Relaxed structures: amorphous Hf37Al33Sc30 oxide

A learned potential made each cell by melting and quenching, and DFT then relaxed it at 0 K.

A cell of the glass, with its volume free (Al13Hf14O64Sc11), relaxed in r2SCAN+rVV10:
102
Lattice="10.9115 0 0 0 10.9115 0 0 0 10.9115" pbc="T T T"
O 2.206 5.271 0.287
Hf 4.326 8.897 0.262
O 7.582 6.617 0.385
Sc 1.624 10.097 0.473
Sc 8.756 3.075 0.608
O 5.493 1.357 0.735
Sc 5.51 3.438 0.663
O 2.404 8.287 0.695
O 8.693 9.08 0.801
Al 0.306 1.438 1.289
O 10.683 10.446 1.33
O 3.552 3.082 1.39
O 0.624 3.188 1.406
Al 6.154 6.601 1.423
Al 2.136 4.122 1.638
Sc 3.854 1.075 1.849
O 5.72 4.961 1.796
O 7.173 2.785 1.92
O 4.868 7.729 1.933
O 1.792 0.825 2.029
O 9.666 1.806 2.122
O 9.111 4.503 2.129
O 3.797 9.988 2.152
Hf 9.608 9.301 2.603
O 7.103 6.675 3.053
Hf 7.802 1.424 3.239
Hf 10.52 3.614 3.185
Sc 7.255 4.598 3.171
Al 3.997 8.629 3.185
O 1.569 4.544 3.274
O 8.252 10.37 3.553
O 0.35 10.123 3.739
O 10.235 7.792 3.785
O 3.667 1.379 3.901
Hf 1.785 0.636 4.083
O 2.639 7.994 4.175
O 8.784 2.731 4.313
O 5.335 8.813 4.292
O 6.226 0.919 4.355
O 5.96 3.562 4.423
Al 6.24 7.299 4.431
O 0.819 2.285 4.491
O 4.866 6.195 4.809
Al 4.941 2.146 4.896
O 10.51 4.705 5.044
Sc 9.064 6.776 5.099
O 7.843 5.171 5.172
Hf 0.739 8.728 5.172
Sc 6.718 9.937 5.219
Hf 1.766 4.004 5.317
O 3.682 3.598 5.398
Al 3.351 6.958 5.416
O 7.542 8.051 5.37
O 2.293 10.283 5.524
Al 5.135 4.631 5.58
O 2.031 5.926 5.901
Hf 9 3.715 6.096
O 10.225 9.828 6.24
O 10.463 7.307 6.425
O 7.69 0.214 6.743
O 5.327 2.158 6.686
O 5.164 10.297 6.742
O 10.021 2.006 6.816
O 4.065 7.813 6.75
Al 9.433 0.345 6.907
O 1.066 3.686 7.233
O 1.547 8.612 7.165
Al 6.106 0.72 7.334
O 5.277 5.061 7.307
Hf 3.245 9.739 7.314
Sc 0.494 5.707 7.409
O 7.698 3.21 7.587
O 9.477 4.997 7.682
O 2.553 0.565 8.127
Hf 10.638 8.691 8.092
Sc 5.86 3.403 8.278
O 6.664 7.393 8.341
Hf 4.772 6.891 8.399
O 10.239 0.159 8.47
Hf 0.379 2.082 8.611
O 2.904 5.851 8.799
Al 8.605 4.025 8.876
O 5.787 1.181 9.01
O 0.22 6.851 8.98
O 8.876 8.998 9.083
O 3.585 8.606 9.152
Sc 3.556 1.495 9.501
O 2.04 2.87 9.54
O 9.905 3.151 9.668
O 4.472 3.604 9.751
Al 2.866 4.398 9.797
O 0.565 9.21 9.918
O 7.312 3.816 10.114
Sc 1.855 7.138 10.081
Hf 7.353 8.067 10.077
Hf 9.669 10.426 10.419
Al 6.516 0.54 10.513
O 0.389 1.012 10.492
O 5.196 7.139 10.49
O 6.166 9.723 10.569
O 8.214 0.935 10.726
O 3.375 10.907 10.775

A cell of the glass, with its volume free (Al12Hf14O64Sc12), relaxed in r2SCAN+rVV10:
102
Lattice="10.6716 0 0 0 10.6716 0 0 0 10.6716" pbc="T T T"
O 1.006 0.836 0.009
Hf 2.526 7.308 0.011
O 0.617 8.058 0.258
O 3.094 2.818 0.693
Sc 8.157 5.067 0.692
Sc 10.094 2.012 0.843
Al 4.783 1.978 0.937
Sc 9.533 7.949 1.19
O 5.588 8.601 1.209
O 6.612 1.588 1.446
O 3.786 5.141 1.567
O 9.555 6.056 1.745
Al 2.374 3.843 1.977
Hf 3.943 9.726 1.955
O 2.768 7.799 2.115
O 8.761 3.499 2.175
O 4.15 1.008 2.269
O 0.824 2.602 2.431
O 1.464 5.319 2.356
O 6.834 5.934 2.376
O 10.646 9.089 2.479
O 8.118 8.678 2.694
Al 3.108 6.18 2.855
Hf 6.301 7.833 2.903
O 9.324 1.108 2.984
O 2.282 10.165 3.009
Hf 7.524 2.356 3.076
Al 10.53 5.475 3.082
Sc 2.339 1.434 3.498
O 3.165 3.347 3.51
O 4.744 6.513 3.559
O 5.957 3.404 3.729
O 5.011 9.289 3.662
Hf 9.361 9.879 3.666
Hf 1.488 8.508 3.84
Al 10.322 2.54 3.933
Al 6.205 5.216 3.954
O 10.357 6.908 4.186
O 2.278 6.577 4.43
O 10.413 4.301 4.499
O 7.887 5.203 4.603
O 8.593 2.514 4.928
O 6.883 7.438 4.929
O 0.299 9.841 4.908
O 0.838 1.754 4.967
Al 8.651 6.861 5.007
Hf 4.343 3.244 5.197
O 3.418 1.269 5.266
O 2.86 8.909 5.286
O 8.82 8.755 5.386
O 5.112 5.071 5.493
Sc 4.188 6.882 5.5
Sc 4.495 10.244 5.465
O 6.491 0.034 5.633
Al 8.86 4.237 5.697
Sc 0.808 6.042 5.933
O 2.66 3.633 6.315
O 9.35 5.964 6.427
Hf 6.97 8.877 6.414
O 5.017 8.408 6.549
O 5.529 2.4 6.663
Hf 1.737 1.723 6.798
Sc 7.435 1.697 6.798
O 0.446 7.832 6.838
Hf 10.223 9.617 6.816
O 2.817 6.447 6.954
O 8.438 3.517 7.285
Sc 2.668 8.737 7.265
O 8.441 10.574 7.297
O 1.28 10.451 7.48
O 0.137 2.308 7.701
O 0.604 5.073 7.812
O 3.859 10.379 7.765
O 7.996 8.024 7.879
Hf 2.654 4.788 8.048
Sc 9.667 6.993 8.316
O 4.591 4.409 8.547
Sc 4.949 2.398 8.611
O 2.73 2.467 8.602
O 6.887 1.4 8.806
Hf 9.877 3.808 8.755
O 9.985 9.23 8.894
O 2.047 8.133 8.96
O 6.041 9.311 9.278
Hf 8.052 9.943 9.302
Al 4.444 10.1 9.402
O 9.301 5.618 9.629
Sc 1.049 9.715 9.808
O 2.578 5.427 9.958
O 4.621 0.992 10.142
O 4.495 7.143 10.064
Al 1.924 2.251 10.161
O 8.572 3.205 10.32
O 0.499 3.293 10.311
Hf 4.78 5.127 10.443
O 6.609 6.007 10.421
Al 6.209 7.798 10.354
Al 7.301 1.982 10.454
O 8.66 0.648 10.637
O 5.745 3.238 10.586
O 8.01 8.323 10.582
O 3.247 9.492 10.657

A cell of the glass, with its volume free (Al13Hf14O64Sc11), relaxed in r2SCAN+rVV10:
102
Lattice="10.5761 0 0 0 10.5761 0 0 0 10.5761" pbc="T T T"
O 6.316 9.958 0.031
O 0.497 5.448 0.23
Al 8.933 1.58 0.253
Sc 5.234 1.12 0.409
O 9.794 3.106 0.392
Hf 1.413 7.266 0.426
O 5.731 5.733 0.615
Sc 3.664 4.515 0.849
O 9.958 8.293 0.784
O 1.933 9.214 0.865
Hf 7.07 4.167 1.03
O 8.648 5.35 1.015
O 0.813 0.94 1.076
O 3.085 6.513 1.133
O 3.474 0.832 1.345
O 2.061 3.324 1.282
Al 0.453 4.022 1.273
Al 8.653 7.09 1.307
O 8.912 0.368 1.516
O 5.177 3.094 1.465
Al 6.351 9.222 1.578
O 4.764 8.581 1.928
Al 2.117 1.677 2.098
Hf 0.086 9.866 2.086
O 7.294 7.881 2.277
Hf 5.022 6.637 2.516
O 6.385 0.099 2.587
O 7.55 2.89 2.644
O 1.06 7.94 2.728
Sc 2.938 9.041 2.713
O 0.079 4.436 2.946
O 4.099 4.915 2.879
O 6.683 5.203 2.955
O 9.259 6.668 3.187
O 1.671 0.058 3.341
Sc 8.234 1.056 3.262
Hf 5.446 3.563 3.444
O 2.175 2.435 3.711
O 9.583 10.145 3.808
O 3.372 7.414 3.888
Sc 8.637 4.212 3.956
Hf 0.609 6.453 3.954
Al 7.682 7.122 4.006
Al 5.501 0.179 4.055
O 9.733 2.296 4.11
O 4.774 1.738 4.261
Al 0.804 3.478 4.358
O 5.89 7.175 4.445
O 1.934 5.011 4.528
O 4.023 9.92 4.486
O 6.867 0.549 5.145
O 6.962 3.451 5.084
Sc 10.51 0.693 5.165
Hf 2.784 1.1 5.153
O 7.957 5.735 5.193
O 4.588 3.968 5.291
O 8.268 8.161 5.356
O 10.197 4.592 5.471
Hf 4.326 8.072 5.55
Al 3.184 4.918 5.695
O 0.429 7.325 5.733
O 1.097 2.422 5.898
O 1.539 10.304 6.061
Hf 5.836 2.265 6.197
Sc 6.219 5.317 6.201
O 4.259 6.152 6.444
Hf 7.652 9.647 6.422
O 9.237 0.405 6.623
O 5.646 9.22 6.594
O 3.9 1.719 6.742
Hf 9.196 6.549 6.661
Al 0.398 3.937 7.004
O 2.239 4.411 7.141
O 3.05 8.235 7.086
Hf 1.121 8.711 7.361
O 5.655 3.821 7.549
O 7.349 6.287 7.642
O 7.232 1.859 7.711
O 9.654 8.247 7.742
O 10.294 5.449 7.936
Al 8.989 1.517 7.952
O 9.827 3.036 8.061
Hf 3.399 3.052 8.34
O 7.427 9.497 8.349
Sc 3.426 6.499 8.393
Sc 5.463 9.265 8.807
Al 6.545 2.997 8.946
O 0.866 9.865 8.932
O 5.175 7.281 9.012
O 1.72 7.352 9.047
O 2.029 2.057 9.185
O 9.204 0.619 9.423
O 3.541 4.765 9.424
Al 6.665 6.352 9.438
O 3.994 10.436 9.441
O 4.955 2.385 9.46
O 7.31 4.553 9.508
Sc 9.021 9.094 9.463
Sc 9.506 4.667 9.597
Hf 2.16 0.261 10.093
O 7.91 7.399 10.19
O 7.277 2.269 10.525

A cell of the glass, with its volume free (Al12Hf14O64Sc12), relaxed in r2SCAN+rVV10:
102
Lattice="10.6057 0 0 0 10.6057 0 0 0 10.6057" pbc="T T T"
O 4.908 7.614 0.134
O 6.513 0.447 0.315
O 9.822 2.712 0.287
Hf 7.637 2.339 0.43
O 8.242 8.972 0.446
Hf 6.277 5.854 0.591
O 10.42 7.622 0.654
O 3.881 10.429 0.677
O 2.644 2.132 0.905
O 2.242 8.538 0.866
Al 3.971 8.713 1.1
O 8.169 6.368 1.208
Sc 1.917 0.117 1.384
Sc 0.753 3.525 1.459
O 6.86 3.996 1.456
O 4.285 3.941 1.731
Sc 9.566 9.354 1.892
O 2.556 6.036 2.027
Hf 1.106 7.342 2.23
O 8.065 1.906 2.301
Al 3.625 2.402 2.428
O 0.503 1.755 2.54
O 5.568 6.409 2.456
O 0.008 5.172 2.698
O 0.88 9.505 2.675
O 4.229 8.817 2.855
Sc 8.725 6.172 3.118
O 9.786 7.791 3.132
O 2.882 0.782 3.192
O 5.155 1.713 3.158
Hf 3.924 5.318 3.204
Sc 6.629 3.128 3.321
O 2.339 3.386 3.335
Al 5.689 7.901 3.503
Sc 9.442 1.504 3.683
O 8.994 10.161 3.689
O 6.341 9.579 3.794
Al 1.674 1.803 4.019
Hf 4.625 10.565 4.009
O 7.553 4.798 4.293
O 1.428 7.315 4.323
O 7.305 7.443 4.302
O 5.031 4.147 4.533
Sc 0.811 5.075 4.656
Sc 0.428 9.246 4.655
O 7.947 2.365 4.821
O 4.717 7.004 4.805
Al 7.89 9.223 4.808
O 10.367 3.184 4.898
O 0.541 0.769 5.003
O 2.818 5.407 4.989
Al 8.796 3.995 5.345
O 9.627 5.635 5.441
Hf 6.286 5.888 5.538
O 2.645 2.088 5.684
O 9.419 8.673 5.763
O 2.302 9.258 5.755
Hf 2.74 7.254 6.019
O 4.617 10.514 6.02
O 7.271 10.289 6.122
Hf 3.574 3.966 6.334
Sc 8.014 1.49 6.642
Hf 0.744 2.181 6.622
O 1.447 4.117 6.611
O 5.494 4.677 6.916
O 0.942 6.835 6.905
O 7.488 6.827 6.921
O 8.268 3.67 6.983
Hf 9.555 7.152 7.029
Al 5.908 10.516 7.324
O 9.784 1.091 7.385
Hf 2.954 10.384 7.365
O 3.108 5.751 7.511
O 4.954 7.614 7.544
O 6.341 1.646 7.637
O 1.591 1.016 8.144
Al 6.568 7.665 8.202
O 3.681 3.24 8.257
O 10.582 3.226 8.399
Sc 5.888 3.441 8.422
Hf 1.208 5.149 8.431
O 2.568 8.754 8.389
Al 9 4.086 8.509
O 6.817 9.395 8.511
O 4.545 0.089 8.581
O 9.799 5.623 8.566
O 9.657 8.15 8.836
Sc 3.778 6.996 9.082
Hf 10.415 1.365 9.404
O 7.612 3.785 9.519
O 8.514 0.904 9.608
O 1.842 6.633 9.605
O 7.244 6.818 9.589
Sc 0.969 8.434 9.723
O 4.876 5.129 9.823
Al 7.566 10.076 9.935
Al 4.936 0.671 10.205
O 5.25 2.412 10.186
O 1.634 4.158 10.242
Hf 3.577 3.622 10.327
Al 8.815 7.387 10.387
O 0.454 10.443 10.585

A cell of the glass, with its volume free (Al13Hf14O64Sc11), relaxed in r2SCAN+rVV10:
102
Lattice="10.5786 0 0 0 10.5786 0 0 0 10.5786" pbc="T T T"
Sc 8.295 2.467 0.121
Al 1.018 7.633 0.074
O 6.735 4.975 0.293
O 0.003 6.263 0.349
Hf 6.616 0.141 0.458
O 8.686 0.109 0.458
O 3.537 8.989 0.456
O 1.991 0.739 0.62
O 4.712 0.877 0.586
O 1.714 4.148 0.737
Hf 8.615 5.824 0.723
O 0.251 9.073 0.738
O 4.952 6.923 1.002
O 2.302 7.002 1.105
O 4.634 3.683 1.173
O 10.004 2.117 1.314
O 6.957 1.86 1.533
O 8.525 7.931 1.465
Hf 5.439 5.253 2.067
O 9.855 4.684 2.239
Hf 1.305 5.478 2.17
Al 2.366 0.633 2.33
O 6.743 9.746 2.329
O 7.309 6.082 2.443
Hf 3.685 7.979 2.371
Hf 5.064 2.185 2.482
Al 7.15 7.942 2.665
Al 9.63 2.962 2.814
Sc 10.065 8.83 2.824
O 3.483 9.927 2.906
O 3.188 1.995 2.99
O 3.588 5.7 2.973
O 0.094 6.945 3.151
O 0.976 10.56 3.235
O 5.496 7.812 3.471
O 8.187 3.568 3.645
Al 7.231 0.181 3.747
O 5.309 3.9 3.683
O 8.975 10.567 3.811
Sc 8.776 5.675 3.908
O 2.455 7.791 3.955
O 8.361 7.855 4.016
O 6.281 1.598 4.093
O 1.436 4.797 4.107
O 10.528 2.317 4.229
Al 10.503 0.532 4.681
Sc 2.38 9.669 4.666
Hf 3.442 4.646 4.936
O 0.054 8.945 4.924
Al 5.444 8.672 5.015
Sc 0.981 7 5.131
O 6.848 9.685 5.15
Hf 6.872 3.409 5.222
O 7.25 5.52 5.177
O 10.017 5.635 5.585
O 4.171 9.704 5.635
Hf 0.33 3.712 5.68
Hf 8.635 8.849 5.74
O 2.483 3.152 5.841
O 1.365 0.372 5.921
O 5.084 4.623 6.123
O 8.843 3.397 6.177
O 4.992 7.391 6.203
O 9.43 0.09 6.408
O 2.344 5.849 6.35
Al 6.177 6.022 6.487
O 2.092 8.431 6.528
O 6.747 2.157 6.858
Al 3.795 8.535 6.907
O 7.411 7.649 7.009
O 0.313 2.368 7.124
O 9.986 7.828 7.06
Sc 2.245 1.795 7.329
Hf 0.566 9.547 7.341
Sc 8.88 1.857 7.437
Sc 9.114 5.973 7.502
O 7.227 5.151 7.764
O 0.327 5.144 8.145
Al 1.847 6.033 8.052
O 4.2 1.152 8.281
Al 5.728 2.047 8.28
O 4.092 8.885 8.577
O 1.677 0.102 8.688
Al 6.903 7.702 8.711
O 5.54 6.61 8.925
O 5.179 3.579 8.983
O 1.702 7.602 9.027
O 9.94 9.808 8.951
O 2.041 2.807 9.07
Al 6.229 4.94 9.189
O 3.096 5.514 9.213
O 9.815 1.991 9.329
O 7.012 1.459 9.389
O 8.363 6.956 9.458
O 6.832 9.108 9.749
Hf 3.407 0.01 9.803
Sc 0.381 3.828 9.767
Hf 3.85 7.308 9.904
Sc 3.401 3.706 10.12
O 8.99 4.247 10.085
Sc 8.876 8.819 10.275
Hf 0.09 0.549 10.445

A cell of the glass, with its volume free (Al12Hf14O64Sc12), relaxed in r2SCAN+rVV10:
102
Lattice="10.5546 0 0 0 10.5546 0 0 0 10.5546" pbc="T T T"
Sc 2.981 3.753 0.131
O 8.881 1.055 0.179
O 6.306 7.576 0.374
O 4.978 0.516 0.74
Sc 3.023 0.667 0.726
O 4.768 4.597 0.833
O 7.448 5.149 0.808
O 0.27 10.243 0.906
O 3.548 7.315 1.1
O 1.79 4.759 1.343
Al 10.323 1.381 1.466
O 0.97 7.777 1.47
Hf 9.014 9.454 1.493
O 6.792 2.557 1.623
O 10.318 3.139 1.734
O 7.121 10.143 1.701
Al 7.153 6.607 1.834
O 8.634 7.561 1.832
Sc 5.189 9.018 1.751
O 3.545 2.6 1.88
Sc 8.441 3.816 2.035
Al 5.209 3.438 2.313
O 3.333 9.926 2.304
Hf 2.163 6.438 2.419
O 1.429 1.212 2.461
Sc 1.311 9.519 2.649
Hf 1.712 3.276 2.824
O 9.159 0.938 2.856
O 5.938 7.455 2.875
Hf 7.038 1.036 3.215
O 8.06 5.532 3.159
O 10.088 9.072 3.387
O 5.368 2.053 3.599
O 3.026 4.926 3.582
Hf 3.856 0.741 3.713
O 0.494 5.704 3.663
Sc 9.432 7.039 3.671
O 2.139 7.982 3.739
O 5.547 10.065 3.739
O 5.703 4.551 3.777
O 8.056 2.962 3.862
O 0.457 3.029 4.413
O 2.908 2.377 4.476
Al 9.396 2.025 4.648
O 8.108 8.242 4.728
Sc 6.161 8.275 4.76
Hf 4.352 5.532 4.949
Hf 7.563 4.637 5.025
O 2.556 10.353 5.05
O 7.832 0.726 5.182
O 4.272 7.527 5.216
Sc 9.411 9.596 5.328
O 10.43 0.798 5.453
Hf 0.298 4.859 5.533
O 9.129 5.878 5.468
Hf 2.42 8.237 5.653
Hf 1.638 1.618 5.775
O 6.348 6.186 5.852
O 9.289 3.387 5.987
O 2.238 6.073 5.973
O 0.394 8.196 6.069
O 6.089 9.423 6.493
Al 6.827 0.459 6.674
O 4.237 4.561 6.668
O 1.487 3.411 6.846
O 6.95 3.729 6.776
O 5.348 1.396 6.941
O 9.006 9.433 7.324
O 3.318 9.083 7.406
O 0.207 5.677 7.49
Al 6.485 6.363 7.605
O 2.165 1.06 7.695
Sc 8.624 2.869 7.785
Hf 5.293 3.143 7.785
Hf 2.495 5.043 7.75
Hf 9.938 7.69 7.823
Al 5.046 9.159 7.877
O 7.907 1.004 8.005
O 7.956 7.122 8.267
O 10.336 1.863 8.437
O 5.442 7.539 8.434
Al 2.237 10.036 8.415
Al 1.449 2.478 8.644
O 3.491 3.412 8.733
O 0.649 9.254 8.666
O 5.981 5.157 8.817
Hf 9.506 0.084 8.954
O 8.824 4.329 9.217
Al 10.362 5.186 9.203
O 2.939 6.34 9.221
O 6.108 9.842 9.166
O 1.225 4.186 9.303
O 6.543 2.756 9.413
Al 7.06 8.305 9.451
O 0.017 6.873 9.629
Al 7.144 4.365 9.871
O 8.594 9.07 10.016
O 2.852 9.646 9.994
Sc 1.777 7.861 10.247
O 1.925 1.964 10.29
Sc 4.729 6.362 10.285
Sc 6.702 0.961 10.476
